Relaxed point defects in CuHg2AlSe4 (I-4)

Each is one defect in a periodic cell, named by the atoms that it adds and removes. Nearby atoms may have rearranged, and its site needn't be the most stable one. Unless it was free, the lattice is the bulk crystal's, which may come from another functional.

One interstitial O atom (Al6Cu6Hg12OSe24, charge -2), loosely relaxed in r2SCAN:
49
Lattice="2.9578 -8.8735 -5.7653 2.9578 8.8735 -5.7653 8.8735 -2.9578 5.7653" pbc="T T T"
Al 8.829 0.009 -8.655
Hg 5.988 -2.987 -8.618
Se 7.652 -4.512 -7.155
Se 4.229 -1.459 -7.189
Se 10.107 -1.484 -7.249
Se 7.609 1.442 -7.156
Se 4.249 4.451 -7.214
Hg 5.73 -6.025 -5.859
Cu 8.887 -2.959 -5.795
Hg 11.804 -0.04 -5.8
Cu 3.017 2.965 -5.789
Cu 3.045 -2.881 -5.65
Hg 5.892 0.006 -5.667
Se 7.32 4.209 -4.416
Se 7.238 -7.587 -4.317
Se 4.521 -4.146 -4.268
Se 10.402 -4.075 -4.307
Se 7.407 -1.744 -4.331
Se 13.336 -1.701 -4.314
Se 4.391 1.689 -4.303
Se 10.392 1.753 -4.341
Se 4.413 7.638 -4.341
Hg 9.036 -6.004 -2.894
Hg 3.02 -5.899 -2.927
Al 11.874 -2.916 -2.854
Hg 8.901 0.004 -2.927
Al 5.893 2.967 -2.946
Hg 8.879 5.737 -2.865
Al 5.955 -2.908 -2.803
Hg 2.884 0.068 -2.612
Se 7.182 1.514 -1.59
Se 1.042 1.615 -1.583
Se 7.205 -4.481 -1.494
Se 10.606 -1.466 -1.42
Se 10.597 4.357 -1.355
Se 4.825 -1.333 -1.339
Se 10.656 -7.388 -1.184
Hg 3.002 -2.83 -0.124
Cu 0.045 0.061 -0.071
Cu 5.928 -5.896 -0.023
Hg 8.941 -3.082 -0.02
Hg 8.812 2.885 0.131
Cu 6.193 0.265 0.268
Se 7.379 -1.519 1.425
Se 10.419 -4.658 1.549
Se 10.492 1.245 1.456
O 7.371 1.42 1.49
Al 8.423 0.439 2.491
Al 8.888 -5.905 2.907

One interstitial O atom (Al6Cu6Hg12OSe24, charge -1, atomic moments summing to 0.9 μB), loosely relaxed in r2SCAN:
49
Lattice="2.9578 -8.8735 -5.7653 2.9578 8.8735 -5.7653 8.8735 -2.9578 5.7653" pbc="T T T"
Hg 5.97 -2.965 -8.642
Al 8.832 0.018 -8.647
Se 7.641 -4.474 -7.171
Se 4.225 -1.458 -7.194
Se 10.097 -1.463 -7.209
Se 7.619 1.468 -7.166
Se 4.263 4.49 -7.188
Hg 5.745 -5.96 -5.864
Cu 8.878 -2.963 -5.77
Cu 3.015 2.994 -5.783
Cu 3.045 -2.895 -5.657
Hg 5.903 0.006 -5.719
Se 7.319 4.198 -4.409
Se 7.242 -7.587 -4.341
Se 10.384 -4.133 -4.308
Se 7.411 -1.71 -4.322
Se 13.328 -1.691 -4.315
Se 4.404 1.691 -4.325
Se 10.397 1.755 -4.331
Se 4.406 7.672 -4.341
Se 4.518 -4.127 -4.241
Hg 8.993 -6.031 -2.92
Hg 2.995 -5.883 -2.91
Al 11.867 -2.931 -2.869
Hg 8.912 0.014 -2.935
Al 5.874 2.972 -2.938
Al 5.98 -2.886 -2.787
Hg 8.772 5.725 -2.784
Hg 2.868 0.144 -2.675
Se 7.194 1.538 -1.575
Se 1.034 1.65 -1.557
Se 7.202 -4.472 -1.476
Se 10.626 -1.451 -1.437
Se 10.588 4.387 -1.365
Se 10.641 -7.34 -1.25
Se 4.826 -1.302 -1.331
Hg 9.016 -3.115 -0.105
Hg 3.014 -2.807 -0.05
Hg 8.879 -8.878 -0.032
Cu 5.937 -5.899 -0.011
Hg 8.832 2.885 0.127
Cu 6.249 0.115 0.282
O 7.338 1.206 1.441
Se 7.418 -1.647 1.466
Se 10.458 1.255 1.452
Se 10.432 -4.647 1.552
Al 8.447 0.33 2.509
Al 8.89 -5.888 2.917
Cu 8.896 -2.884 5.69
